Relaxed crystal structures

Ti3Ta3Si2B (P-62m), no spin, relaxed in r2SCAN:
{"group": "P-62m", "cell": {"a": 6.821, "c": 3.367}, "sites": [["Ti", "3f", 0.3978, 0, 0], ["Ta", "3g", 0.7552, 0, 0.5], ["B", "1a", 0, 0, 0], ["Si", "2d", "1/3", "2/3", 0.5]]}

Ti3Mo3Si2B (P-62m), relaxed in r2SCAN:
{"group": "P-62m", "cell": {"a": 6.786, "c": 3.186}, "sites": [["Ti", "3f", 0.3707, 0, 0], ["Mo", "3g", 0.7528, 0, 0.5], ["B", "1a", 0, 0, 0], ["Si", "2d", "1/3", "2/3", 0.5]]}

Ti3Re3Si2B (P-62m), no spin, relaxed in r2SCAN:
{"group": "P-62m", "cell": {"a": 6.666, "c": 3.128}, "sites": [["Ti", "3f", 0.3864, 0, 0], ["Re", "3g", 0.7542, 0, 0.5], ["B", "1a", 0, 0, 0], ["Si", "2d", "1/3", "2/3", 0.5]]}

Ti3Re3GeSi2 (P-62m), relaxed in r2SCAN:
{"group": "P-62m", "cell": {"a": 6.823, "c": 3.26}, "sites": [["Ti", "3f", 0.4052, 0, 0], ["Re", "3g", 0.7306, 0, 0.5], ["Ge", "1a", 0, 0, 0], ["Si", "2d", "1/3", "2/3", 0.5]]}

Ti3Re3Ge2Si (P-62m), relaxed in r2SCAN:
{"group": "P-62m", "cell": {"a": 6.858, "c": 3.236}, "sites": [["Ti", "3f", 0.3982, 0, 0], ["Re", "3g", 0.7419, 0, 0.5], ["Si", "1a", 0, 0, 0], ["Ge", "2d", "1/3", "2/3", 0.5]]}

Ti3Tc3Ge2Si (P-62m), relaxed in r2SCAN:
{"group": "P-62m", "cell": {"a": 6.844, "c": 3.235}, "sites": [["Ti", "3f", 0.3977, 0, 0], ["Tc", "3g", 0.7428, 0, 0.5], ["Si", "1a", 0, 0, 0], ["Ge", "2d", "1/3", "2/3", 0.5]]}
